Relaxed point defects in As2O3 (Fd-3m)

Each is one defect in a periodic cell, named by the atoms that it adds and removes. Nearby atoms may have rearranged, and its site needn't be the most stable one. Unless it was free, the lattice is the bulk crystal's, which may come from another functional.

Mo in place of one As atom (As31MoO48, charge -3), loosely relaxed in r2SCAN+rVV10:
80
Lattice="0 10.9246 0 -10.9246 0 0 0 0 10.9246" pbc="T T T"
As -5.85 2.739 0.013
As -8.183 5.068 0.017
As -8.401 0.168 0.178
As -10.756 2.525 0.179
As -3.047 5.572 0.339
As -5.359 7.878 0.337
O -1.442 9.488 0.477
O -7.057 3.862 0.806
O -7.493 1.257 1.255
O -9.664 3.43 1.257
O -4.126 8.74 1.347
O -0.574 1.362 1.372
O -2.188 6.806 1.35
O -9.564 10.353 1.372
O -4.142 4.879 1.584
O -6.051 6.782 1.582
O -1.347 4.059 2.093
O -6.869 9.575 2.09
As -10.75 0.176 2.54
Mo -8.397 2.525 2.526
As -2.911 8.021 2.475
As -5.846 0.011 2.76
As -10.91 5.082 2.761
As -5.218 5.71 2.777
As -2.493 2.94 2.927
As -7.985 8.432 2.929
O -9.672 1.253 3.448
O -3.997 6.933 3.4
O -7.056 0.793 3.878
O -10.13 3.871 3.88
O -1.044 5.923 4.008
O -5.002 9.878 4.005
O -1.354 2.108 4.053
O -3.13 4.142 4.127
O -6.786 7.792 4.129
O -8.821 9.569 4.053
O -4.136 1.586 4.877
O -9.335 6.785 4.881
As -8.169 0.001 5.088
As -10.92 2.756 5.09
As -2.185 5.227 5.215
As -5.701 8.74 5.212
As -3.027 0.36 5.584
As -10.561 7.896 5.586
As -5.224 2.782 5.698
As -8.139 5.699 5.702
O -1.052 4.02 5.92
O -6.907 9.872 5.92
O -0.435 6.742 6.729
O -4.184 10.489 6.726
O -2.175 1.382 6.812
O -6.043 1.578 6.774
O -9.342 4.883 6.781
O -9.537 8.75 6.81
O -4.003 3.413 6.919
O -7.499 6.922 6.92
O -1.425 9.5 7.54
O -6.804 4.121 7.796
As -5.336 0.351 7.881
As -10.569 5.594 7.886
As -2.904 2.514 8.02
As -8.403 8.021 8.017
As -2.57 8.356 8.331
As -0.272 10.654 8.34
As -8.005 2.922 8.433
O -4.11 1.373 8.734
As -5.717 5.204 8.747
O -9.543 6.818 8.736
O -1.436 0.491 9.484
O -1.433 7.553 9.475
O -10.437 9.49 9.486
O -3.374 9.494 9.473
O -6.883 2.089 9.574
O -8.843 4.041 9.576
O -5.011 3.997 9.883
O -6.924 5.902 9.884
O -9.574 1.352 10.36
O -4.205 6.722 10.475
As -0.282 8.339 10.636
As -2.59 10.647 10.633

Mo in place of one As atom (As31MoO48, charge -2, atomic moments summing to 1.4 μB), loosely relaxed in r2SCAN+rVV10:
80
Lattice="0 10.9246 0 -10.9246 0 0 0 0 10.9246" pbc="T T T"
As -8.421 0.148 0.15
As -10.775 2.509 0.153
As -3.02 5.592 0.335
As -5.337 7.899 0.331
O -1.44 9.492 0.476
O -7.036 3.88 0.808
O -7.507 1.207 1.237
O -9.71 3.414 1.241
O -0.593 1.354 1.344
O -9.576 10.334 1.344
O -2.174 6.814 1.368
O -4.118 8.751 1.362
O -4.124 4.885 1.572
O -6.043 6.795 1.57
O -1.368 4.072 2.104
O -6.857 9.55 2.102
As -10.771 0.158 2.49
Mo -8.45 2.466 2.466
As -2.899 8.033 2.483
As -0.046 5.117 2.777
As -5.2 5.725 2.757
As -5.809 10.874 2.767
As -2.512 2.957 2.947
As -7.971 8.407 2.948
O -9.691 1.233 3.407
O -3.996 6.933 3.396
O -7.03 0.783 3.856
O -10.139 3.897 3.868
O -1.348 2.126 4.049
O -1.091 5.939 4.023
O -8.801 9.575 4.047
O -4.989 9.833 4.018
O -3.161 4.148 4.143
O -6.78 7.765 4.145
O -4.136 1.56 4.894
O -9.365 6.785 4.905
As -0.026 2.797 5.089
As -8.13 10.901 5.082
As -2.226 5.238 5.237
As -5.686 8.7 5.235
As -3.017 0.328 5.595
As -10.601 7.903 5.599
As -5.218 2.756 5.727
As -8.167 5.704 5.737
O -1.078 4.033 5.923
O -6.892 9.85 5.917
O -0.461 6.745 6.749
O -4.179 10.468 6.74
O -2.167 1.375 6.8
O -6.041 1.562 6.808
O -9.362 4.886 6.822
O -9.549 8.756 6.8
O -4 3.409 6.917
O -7.511 6.926 6.923
O -1.437 9.489 7.547
O -6.774 4.148 7.793
As -5.317 0.328 7.909
As -10.598 5.61 7.92
As -2.887 2.507 8.009
As -8.416 8.04 8.012
As -2.581 8.344 8.342
As -0.285 10.642 8.338
As -7.97 2.955 8.436
O -4.096 1.377 8.734
As -5.677 5.24 8.729
O -9.545 6.833 8.74
O -1.441 0.495 9.48
O -1.436 7.546 9.483
O -10.434 9.488 9.483
O -3.382 9.49 9.48
O -6.857 2.118 9.587
O -8.808 4.064 9.589
O -4.973 4.025 9.861
O -6.892 5.936 9.862
O -9.576 1.351 10.353
O -4.188 6.735 10.48
As -0.281 8.335 10.634
As -2.596 10.648 10.629
As -5.802 2.773 10.9
As -8.146 5.114 10.903

Mo in place of one As atom (As31MoO48, atomic moments summing to 2.6 μB), loosely relaxed in r2SCAN+rVV10:
80
Lattice="0 10.9246 0 -10.9246 0 0 0 0 10.9246" pbc="T T T"
As -8.501 0.075 0.063
As -10.779 2.476 0.13
As -2.982 5.616 0.322
As -5.323 7.888 0.319
O -1.475 9.498 0.487
O -6.997 3.818 0.815
O -7.55 1.14 1.14
O -9.65 3.307 1.23
O -0.607 1.331 1.316
O -9.62 10.296 1.298
O -2.16 6.83 1.379
O -4.129 8.746 1.372
O -4.079 4.887 1.559
O -6.022 6.779 1.564
O -6.858 9.53 2.119
O -1.315 4.086 2.155
Mo -8.379 2.374 2.387
As -10.791 0.135 2.459
As -2.899 8.042 2.49
As -5.157 5.72 2.742
As -5.787 10.819 2.765
As -0.047 5.152 2.859
As -2.485 2.979 2.974
As -7.961 8.387 2.98
O -9.662 1.222 3.307
O -3.991 6.925 3.405
O -7.016 0.804 3.816
O -10.133 3.944 3.951
O -4.973 9.817 4.026
O -1.323 2.152 4.082
O -1.108 5.98 4.065
O -8.788 9.585 4.05
O -3.159 4.165 4.16
O -6.773 7.749 4.176
O -4.091 1.561 4.88
O -9.384 6.833 4.933
As -8.099 10.892 5.071
As -0.058 2.853 5.152
As -2.257 5.271 5.266
As -5.672 8.691 5.255
As -2.991 0.324 5.605
As -10.622 7.942 5.641
As -5.169 2.741 5.715
As -8.206 5.76 5.778
O -6.875 9.864 5.915
O -1.113 4.067 5.973
O -4.178 10.473 6.725
O -2.166 1.382 6.816
O -6.031 1.564 6.775
O -0.477 6.77 6.774
O -9.559 8.78 6.838
O -3.999 3.406 6.915
O -9.387 4.919 6.856
O -7.532 6.948 6.957
O -1.463 9.495 7.541
O -6.771 4.176 7.754
As -5.326 0.323 7.885
As -2.903 2.494 8.03
As -10.626 5.642 7.954
As -8.446 8.056 8.058
As -2.606 8.348 8.338
As -0.319 10.653 8.331
As -7.961 2.984 8.401
O -4.129 1.377 8.737
As -5.665 5.253 8.694
O -9.561 6.841 8.787
O -1.475 0.5 9.482
O -6.851 2.126 9.536
O -1.462 7.556 9.486
O -10.473 9.5 9.486
O -3.409 9.49 9.478
O -8.78 4.057 9.6
O -4.959 4.026 9.819
O -6.864 5.911 9.87
O -9.614 1.315 10.281
O -4.171 6.731 10.467
As -0.318 8.346 10.642
As -2.628 10.644 10.63
As -5.774 2.767 10.823
As -8.083 5.073 10.908

Mo in place of one As atom (As31MoO48, charge +2, atomic moments summing to 0.9 μB), loosely relaxed in r2SCAN+rVV10:
80
Lattice="0 10.9246 0 -10.9246 0 0 0 0 10.9246" pbc="T T T"
As -8.005 4.993 0.05
As -10.787 2.472 0.166
As -2.951 5.623 0.319
As -5.355 7.825 0.34
O -1.594 9.559 0.554
O -6.902 3.635 0.867
O -7.506 0.992 0.985
O -9.434 3.075 1.23
O -0.614 1.342 1.34
O -9.746 10.198 1.257
O -2.153 6.871 1.375
O -4.188 8.711 1.417
O -4.019 4.85 1.541
O -6.028 6.686 1.574
Mo -8.083 2.1 2.096
O -6.832 9.496 2.093
O -1.178 4.105 2.195
As -10.787 0.165 2.466
As -2.943 8.017 2.539
As -5.131 5.631 2.729
As -5.627 10.676 2.678
As -2.364 2.988 3
As -0.025 5.255 2.982
As -7.958 8.39 2.988
O -9.435 1.228 3.065
O -4.003 6.86 3.419
O -6.903 0.858 3.627
O -8.753 9.674 3.992
O -4.905 9.755 4.013
O -1.182 2.176 4.119
O -10.131 4.082 4.097
O -1.155 6.052 4.124
O -3.105 4.149 4.159
O -6.79 7.751 4.189
O -4.026 1.541 4.841
As -8.007 0.046 4.982
O -9.427 6.924 4.985
As -0.029 2.967 5.268
As -2.301 5.292 5.301
As -5.676 8.672 5.252
As -2.957 0.32 5.618
As -5.136 2.731 5.625
As -10.65 8.025 5.728
As -8.269 5.802 5.8
O -6.827 9.938 5.833
O -1.158 4.113 6.064
O -6.034 1.577 6.681
O -4.163 10.474 6.719
O -2.159 1.375 6.865
O -4.008 3.422 6.853
O -9.425 4.988 6.924
O -0.508 6.859 6.86
O -9.564 8.863 6.916
O -7.543 6.982 6.976
O -1.496 9.529 7.626
O -6.791 4.198 7.747
As -5.36 0.344 7.819
As -2.945 2.543 8.011
As -10.648 5.729 8.025
As -8.426 8.086 8.08
As -0.494 10.802 8.329
As -7.959 3 8.394
As -2.68 8.382 8.375
O -4.19 1.419 8.701
As -5.676 5.258 8.673
O -9.562 6.921 8.861
O -6.832 2.109 9.498
O -1.5 7.628 9.522
O -3.497 9.516 9.505
O -1.594 0.568 9.552
O -8.753 4.006 9.676
O -10.537 9.669 9.662
O -4.904 4.021 9.757
O -6.826 5.843 9.94
O -9.745 1.262 10.204
O -4.157 6.725 10.47
As -9.084 10.576 10.574
As -5.626 2.687 10.678
As -2.769 10.676 10.667
As -0.496 8.333 10.793

Mo in place of one As atom (As31MoO48, charge +3), loosely relaxed in r2SCAN+rVV10:
80
Lattice="0 10.9246 0 -10.9246 0 0 0 0 10.9246" pbc="T T T"
As -10.825 2.468 0.194
As -8.029 4.885 0.268
As -5.526 7.561 0.319
As -2.942 5.555 0.388
O -1.622 9.519 0.549
O -7.666 0.962 0.962
O -0.714 1.325 1.318
O -9.536 3.055 1.289
O -9.797 10.211 1.277
O -7.117 3.619 1.447
O -2.201 6.854 1.416
O -4.317 8.675 1.495
O -4.029 4.777 1.58
O -6.06 6.577 1.697
O -6.815 9.454 2.011
Mo -8.045 2.129 2.132
O -1.213 4.148 2.204
As -5.22 10.16 2.269
As -10.836 0.21 2.479
As -2.907 7.932 2.636
As -5.096 5.519 2.821
As -2.378 3.002 2.991
As -0.036 5.279 2.987
As -7.986 8.461 3.005
O -9.543 1.298 3.061
O -4.007 6.815 3.47
O -7.114 1.419 3.618
O -4.763 9.671 3.91
O -8.66 9.853 3.921
O -1.21 2.208 4.132
O -10.158 4.134 4.122
O -1.18 6.089 4.127
O -3.116 4.175 4.166
O -6.815 7.847 4.214
O -4.019 1.584 4.764
As -8.027 0.278 4.898
O -9.418 6.962 5.009
As -5.664 8.767 5.21
As -0.032 2.992 5.263
As -2.307 5.322 5.319
As -2.933 0.392 5.541
As -5.081 2.827 5.505
O -6.686 10.222 5.648
As -8.263 5.836 5.83
As -10.661 8.045 5.751
O -1.179 4.126 6.078
O -6.044 1.706 6.567
O -4.154 10.558 6.652
O -2.188 1.417 6.837
O -3.99 3.482 6.794
O -9.417 5.003 6.947
O -0.507 6.86 6.872
O -9.572 8.878 6.943
O -7.557 7.013 7.021
As -5.516 0.322 7.545
O -1.498 9.52 7.609
O -6.806 4.209 7.843
As -2.883 2.649 7.91
As -10.655 5.729 8.043
As -8.456 8.106 8.128
As -0.445 10.75 8.345
As -2.664 8.362 8.364
As -7.957 2.983 8.461
O -4.289 1.515 8.659
As -5.665 5.221 8.759
O -9.569 6.913 8.888
O -1.609 0.554 9.509
O -6.778 2.01 9.458
O -1.511 7.604 9.532
O -3.51 9.495 9.479
O -4.74 3.929 9.649
O -10.557 9.64 9.655
O -8.648 3.889 9.853
As -5.177 2.285 10.148
O -9.788 1.252 10.217
O -6.69 5.632 10.22
O -4.164 6.666 10.558
As -2.745 10.644 10.628
As -9.027 10.645 10.67
As -0.462 8.34 10.765

Mo in place of one As atom (As31MoO48, charge +2, atomic moments summing to 0.9 μB), loosely relaxed in HSE06:
80
Lattice="0 10.9246 0 -10.9246 0 0 0 0 10.9246" pbc="T T T"
As -8 4.974 0.05
As -10.776 2.465 0.167
As -2.958 5.634 0.321
As -5.352 7.825 0.345
O -1.597 9.566 0.557
O -6.902 3.624 0.847
O -7.522 0.987 0.982
O -9.422 3.061 1.222
O -9.755 10.208 1.242
O -0.593 1.339 1.338
O -2.161 6.877 1.368
O -4.184 8.708 1.409
O -4.022 4.869 1.54
O -6.018 6.694 1.576
Mo -8.087 2.082 2.078
O -6.832 9.502 2.108
O -1.177 4.106 2.188
As -10.773 0.167 2.461
As -2.946 8.02 2.528
As -5.125 5.645 2.726
As -5.639 10.684 2.685
As -2.353 2.991 2.994
As -0.029 5.248 2.975
As -7.956 8.403 2.991
O -9.421 1.223 3.057
O -4.002 6.869 3.405
O -6.9 0.849 3.621
O -8.746 9.679 3.994
O -4.915 9.768 4.013
O -1.18 2.184 4.11
O -10.144 4.083 4.088
O -3.088 4.147 4.149
O -1.154 6.041 4.113
O -6.79 7.773 4.188
O -4.026 1.543 4.868
As -8.001 0.052 4.969
O -9.429 6.915 4.99
As -5.677 8.688 5.249
As -0.031 2.971 5.252
As -2.29 5.285 5.288
As -2.961 0.323 5.63
As -5.13 2.73 5.642
As -10.647 8.014 5.723
As -8.274 5.808 5.808
O -6.833 9.944 5.82
O -1.155 4.11 6.044
O -6.021 1.578 6.692
O -4.163 10.482 6.727
O -2.165 1.371 6.874
O -4.006 3.407 6.866
O -9.428 4.991 6.917
O -0.501 6.852 6.852
O -9.568 8.844 6.905
O -7.561 6.984 6.98
O -1.495 9.535 7.643
As -5.355 0.346 7.822
O -6.791 4.194 7.774
As -2.95 2.53 8.017
As -10.646 5.727 8.016
As -8.446 8.08 8.075
As -0.493 10.799 8.347
As -7.958 2.998 8.403
As -2.672 8.387 8.386
O -4.187 1.41 8.705
As -5.676 5.253 8.688
O -9.567 6.911 8.842
O -6.835 2.111 9.5
O -1.494 7.647 9.534
O -3.486 9.515 9.512
O -1.598 0.559 9.561
O -8.748 4.001 9.679
O -10.545 9.676 9.67
O -4.915 4.017 9.767
O -6.831 5.827 9.944
O -9.757 1.25 10.204
O -4.159 6.731 10.482
As -9.09 10.574 10.566
As -5.642 2.689 10.68
As -2.773 10.672 10.669
As -0.491 8.352 10.796

Mo in place of one As atom (As31MoO48, charge +1, atomic moments summing to 1.8 μB), relaxed in HSE06:
80
Lattice="0 10.9246 0 -10.9246 0 0 0 0 10.9246" pbc="T T T"
As -8.54 0.01 0.014
As -8.048 5.07 0
As -10.79 2.398 0.098
As -2.987 5.628 0.333
As -5.311 7.893 0.329
O -1.447 9.515 0.485
O -6.989 3.779 0.819
O -7.614 1.119 1.11
O -0.62 1.286 1.282
O -9.629 3.158 1.293
O -9.624 10.266 1.278
O -2.166 6.836 1.38
O -4.123 8.749 1.377
O -4.08 4.904 1.565
O -6.015 6.793 1.57
O -6.864 9.558 2.117
O -1.289 4.074 2.161
Mo -8.395 2.278 2.347
As -10.825 0.078 2.382
As -2.899 8.042 2.487
As -5.151 5.738 2.739
As -5.77 10.814 2.757
As -0.058 5.16 2.887
As -2.475 2.992 2.986
As -7.96 8.418 2.982
O -9.678 1.264 3.19
O -3.992 6.939 3.398
O -7.036 0.831 3.767
O -10.157 3.946 3.973
O -8.785 9.642 4.028
O -4.982 9.847 4.024
O -1.31 2.16 4.081
O -1.11 5.979 4.075
O -3.138 4.172 4.16
O -6.782 7.796 4.171
O -4.095 1.573 4.894
O -9.384 6.842 4.935
As -8.079 10.907 5.074
As -0.081 2.871 5.179
As -5.678 8.717 5.241
As -2.258 5.276 5.271
As -2.999 0.34 5.614
As -10.621 7.939 5.649
As -5.163 2.747 5.732
As -8.218 5.768 5.782
O -6.872 9.896 5.896
O -1.125 4.075 5.988
O -4.177 10.485 6.728
O -2.175 1.388 6.82
O -6.022 1.574 6.787
O -0.468 6.778 6.781
O -9.558 8.778 6.834
O -4.001 3.408 6.926
O -9.388 4.931 6.859
O -7.55 6.954 6.957
O -1.46 9.499 7.559
O -6.785 4.176 7.801
As -5.313 0.334 7.886
As -2.904 2.498 8.027
As -10.623 5.653 7.951
As -8.454 8.057 8.052
As -2.605 8.354 8.338
As -0.318 10.646 8.327
As -7.958 2.984 8.431
O -4.122 1.382 8.735
As -5.671 5.248 8.712
O -9.561 6.845 8.779
O -1.447 0.507 9.492
O -1.462 7.574 9.484
O -10.465 9.511 9.495
O -3.382 9.498 9.482
O -6.85 2.116 9.555
O -8.774 4.026 9.664
O -4.96 4.028 9.829
O -6.861 5.903 9.893
O -9.619 1.272 10.268
O -4.168 6.741 10.483
As -0.319 8.343 10.628
As -2.611 10.646 10.622
As -5.748 2.763 10.805

Mo in place of one As atom (As31MoO48, atomic moments summing to 2.7 μB), loosely relaxed in HSE06:
80
Lattice="0 10.9246 0 -10.9246 0 0 0 0 10.9246" pbc="T T T"
As -8.508 0.08 0.074
As -10.772 2.47 0.146
As -2.989 5.622 0.323
As -5.315 7.889 0.322
O -1.467 9.504 0.485
O -6.998 3.824 0.784
O -7.557 1.141 1.142
O -9.645 3.308 1.232
O -0.6 1.337 1.327
O -9.616 10.304 1.306
O -2.171 6.829 1.374
O -4.124 8.738 1.371
O -4.083 4.897 1.552
O -6.014 6.784 1.557
O -6.858 9.535 2.126
O -1.319 4.086 2.158
Mo -8.373 2.383 2.393
As -10.782 0.145 2.453
As -2.904 8.034 2.484
As -5.157 5.726 2.727
As -5.787 10.815 2.768
As -0.058 5.148 2.86
As -2.48 2.983 2.976
As -7.959 8.399 2.979
O -9.656 1.223 3.304
O -3.994 6.921 3.387
O -7.011 0.781 3.821
O -10.157 3.945 3.95
O -4.977 9.818 4.022
O -1.325 2.159 4.079
O -1.11 5.969 4.065
O -8.78 9.585 4.051
O -3.147 4.163 4.157
O -6.775 7.762 4.168
O -4.093 1.555 4.891
O -9.39 6.832 4.931
As -0.066 2.855 5.147
As -8.092 10.885 5.07
As -5.678 8.698 5.241
As -2.25 5.262 5.261
As -2.998 0.325 5.614
As -10.622 7.933 5.642
As -5.167 2.728 5.723
As -8.22 5.761 5.774
O -6.875 9.859 5.905
O -1.114 4.063 5.968
O -4.174 10.475 6.731
O -2.177 1.378 6.818
O -6.02 1.557 6.782
O -9.393 4.926 6.848
O -0.471 6.772 6.777
O -9.564 8.768 6.833
O -4.001 3.39 6.915
O -7.554 6.944 6.949
O -1.456 9.501 7.563
O -6.777 4.169 7.768
As -5.318 0.322 7.885
As -10.623 5.645 7.945
As -2.908 2.487 8.025
As -8.456 8.049 8.046
As -2.595 8.354 8.346
As -0.317 10.653 8.345
As -7.96 2.98 8.408
O -4.126 1.373 8.731
As -5.676 5.243 8.699
O -9.564 6.84 8.773
O -1.466 0.499 9.49
O -6.855 2.127 9.539
O -1.456 7.573 9.493
O -10.473 9.507 9.495
O -3.387 9.495 9.485
O -8.775 4.055 9.596
O -4.971 4.024 9.816
O -6.868 5.91 9.863
O -9.612 1.319 10.302
O -4.169 6.737 10.476
As -0.316 8.358 10.643
As -2.613 10.646 10.631
As -5.781 2.77 10.816
As -8.082 5.074 10.894

Mo in place of one As atom (As31MoO48, charge -1, atomic moments summing to 1.9 μB), loosely relaxed in HSE06:
80
Lattice="0 10.9246 0 -10.9246 0 0 0 0 10.9246" pbc="T T T"
As -8.417 0.171 0.172
As -10.74 2.519 0.185
As -3.012 5.612 0.307
As -5.312 7.903 0.304
O -1.432 9.498 0.488
O -7.009 3.901 0.728
O -7.449 1.214 1.221
O -9.687 3.467 1.238
O -0.558 1.378 1.376
O -2.183 6.813 1.359
O -4.115 8.738 1.356
O -9.552 10.362 1.372
O -4.117 4.895 1.527
O -6.026 6.798 1.526
O -1.373 4.081 2.142
O -6.848 9.54 2.137
Mo -8.459 2.439 2.44
As -10.74 0.185 2.514
As -2.911 8.016 2.474
As -5.195 5.723 2.702
As -0.079 5.124 2.819
As -5.803 10.839 2.8
As -2.512 2.968 2.968
As -7.962 8.404 2.968
O -4.013 6.911 3.361
O -9.684 1.236 3.462
O -7.005 0.724 3.896
O -10.2 3.927 3.919
O -1.132 5.952 4.043
O -4.978 9.794 4.034
O -1.369 2.147 4.079
O -3.181 4.151 4.147
O -6.776 7.743 4.148
O -8.779 9.554 4.076
O -4.116 1.534 4.892
O -9.396 6.808 4.901
As -0.075 2.829 5.12
As -8.1 10.856 5.11
As -2.263 5.248 5.242
As -5.677 8.664 5.239
As -3.011 0.316 5.613
As -10.615 7.914 5.617
As -5.195 2.705 5.722
As -8.223 5.729 5.732
O -1.13 4.052 5.947
O -6.874 9.802 5.936
O -4.168 10.455 6.744
O -2.18 1.365 6.813
O -6.029 1.53 6.796
O -9.4 4.9 6.808
O -0.472 6.759 6.754
O -9.563 8.746 6.816
O -4.016 3.371 6.91
O -7.559 6.913 6.917
O -1.428 9.5 7.572
O -6.781 4.148 7.745
As -5.308 0.309 7.897
As -10.621 5.62 7.909
As -2.914 2.48 8.012
As -8.448 8.016 8.018
As -7.963 2.966 8.411
As -2.569 8.357 8.355
As -0.282 10.648 8.355
O -4.115 1.36 8.738
As -5.684 5.24 8.664
O -9.567 6.815 8.745
O -1.432 0.492 9.495
O -6.85 2.136 9.545
O -1.428 7.573 9.497
O -10.439 9.498 9.497
O -3.355 9.498 9.495
O -8.784 4.076 9.556
O -4.982 4.038 9.794
O -6.879 5.94 9.801
O -9.55 1.377 10.367
O -4.171 6.748 10.454
As -0.282 8.356 10.646
As -2.574 10.646 10.643
As -5.806 2.807 10.84
As -8.103 5.112 10.854

Mo in place of one As atom (As31MoO48, charge -3), loosely relaxed in HSE06:
80
Lattice="0 10.9246 0 -10.9246 0 0 0 0 10.9246" pbc="T T T"
As -5.869 2.738 0.002
As -8.181 5.052 0.008
As -8.394 0.188 0.194
As -10.735 2.531 0.195
As -3.056 5.572 0.351
As -5.355 7.868 0.35
O -1.43 9.497 0.476
O -7.058 3.86 0.779
O -7.484 1.267 1.257
O -9.655 3.44 1.258
O -0.551 1.372 1.379
O -2.201 6.802 1.351
O -4.125 8.724 1.35
O -9.554 10.374 1.379
O -4.147 4.881 1.587
O -6.044 6.777 1.587
O -1.35 4.059 2.098
O -6.868 9.573 2.097
As -10.733 0.193 2.544
As -2.919 8.007 2.476
Mo -8.372 2.55 2.553
As -5.858 0.007 2.759
As -10.918 5.068 2.761
As -5.225 5.7 2.779
As -2.487 2.948 2.934
As -7.979 8.436 2.933
O -4.003 6.924 3.385
O -9.669 1.256 3.458
O -7.056 0.778 3.874
O -10.146 3.87 3.875
O -1.048 5.913 4.003
O -5.014 9.876 4
O -1.359 2.11 4.051
O -3.122 4.139 4.126
O -6.787 7.802 4.125
O -8.815 9.566 4.052
O -4.148 1.588 4.879
O -9.336 6.777 4.883
As -8.17 0 5.071
As 0 2.756 5.071
As -2.174 5.216 5.208
As -5.708 8.75 5.205
As -3.043 0.371 5.583
As -10.553 7.883 5.586
As -5.237 2.777 5.693
As -8.146 5.688 5.695
O -1.052 4.012 5.907
O -6.913 9.872 5.905
O -0.423 6.74 6.73
O -4.186 10.5 6.725
O -2.197 1.383 6.807
O -6.042 1.579 6.774
O -9.344 4.885 6.778
O -9.54 8.729 6.809
O -4.016 3.4 6.912
O -7.522 6.91 6.913
O -1.418 9.507 7.56
O -6.804 4.12 7.802
As -5.335 0.359 7.873
As -10.563 5.592 7.878
As -2.923 2.513 8.006
As -8.409 8.004 8.007
As -2.555 8.37 8.349
As -7.996 2.929 8.432
As -0.272 10.653 8.352
O -4.116 1.373 8.724
O -9.548 6.812 8.727
As -5.724 5.198 8.755
O -1.428 0.49 9.491
O -1.424 7.574 9.486
O -10.436 9.499 9.492
O -3.352 9.501 9.485
O -6.883 2.089 9.565
O -8.833 4.041 9.568
O -5.026 3.991 9.877
O -6.929 5.894 9.88
O -9.564 1.361 10.377
O -4.205 6.72 10.492
As -0.278 8.354 10.637
As -2.573 10.648 10.636

Mo in place of one As atom (As31MoO48, charge +3), loosely relaxed in HSE06:
80
Lattice="0 10.9246 0 -10.9246 0 0 0 0 10.9246" pbc="T T T"
As -10.828 2.463 0.198
As -8.039 4.864 0.272
As -5.51 7.559 0.345
As -2.945 5.557 0.4
O -1.626 9.523 0.55
O -7.689 0.972 0.971
O -0.711 1.323 1.319
O -9.544 3.039 1.288
O -9.812 10.215 1.266
O -7.141 3.608 1.444
O -2.207 6.853 1.419
O -4.317 8.657 1.498
O -4.026 4.798 1.598
O -6.045 6.578 1.714
O -6.795 9.457 2.007
Mo -8.053 2.128 2.128
O -1.214 4.144 2.202
As -5.201 10.156 2.258
As -10.836 0.211 2.472
As -2.911 7.924 2.635
As -5.094 5.524 2.836
O -9.547 1.297 3.046
As -2.375 3.009 2.995
As -0.037 5.267 2.981
As -7.968 8.474 2.992
O -4.003 6.817 3.474
O -7.139 1.431 3.608
O -4.753 9.666 3.893
O -8.652 9.862 3.891
O -1.215 2.211 4.128
O -10.176 4.123 4.113
O -1.174 6.073 4.118
O -3.102 4.176 4.167
O -6.807 7.877 4.205
O -4.019 1.602 4.782
As -8.036 0.282 4.872
O -9.408 6.954 5.022
As -5.672 8.8 5.202
As -0.037 2.986 5.253
As -2.292 5.316 5.311
As -2.938 0.405 5.539
As -5.085 2.84 5.509
O -6.693 10.247 5.609
As -8.256 5.843 5.845
As -10.64 8.035 5.755
O -1.174 4.118 6.063
O -6.034 1.718 6.568
O -4.157 10.576 6.641
O -2.196 1.42 6.835
O -3.992 3.478 6.798
O -9.41 5.01 6.947
O -0.492 6.859 6.868
O -9.562 8.867 6.941
O -7.557 7.017 7.03
As -5.501 0.346 7.545
O -1.501 9.526 7.623
As -2.895 2.642 7.904
O -6.801 4.2 7.87
As -10.642 5.736 8.034
As -8.457 8.102 8.125
As -2.66 8.367 8.368
As -0.459 10.752 8.36
As -7.95 2.977 8.469
O -4.297 1.507 8.641
As -5.673 5.206 8.792
O -9.563 6.911 8.879
O -1.618 0.548 9.519
O -6.771 2.006 9.456
O -1.509 7.62 9.533
O -3.493 9.495 9.487
O -4.735 3.904 9.647
O -10.568 9.649 9.661
O -8.644 3.869 9.857
As -5.173 2.267 10.14
O -9.806 1.248 10.215
O -6.694 5.595 10.243
O -4.166 6.656 10.573
As -2.745 10.641 10.635
As -9.056 10.643 10.661
As -0.47 8.355 10.762
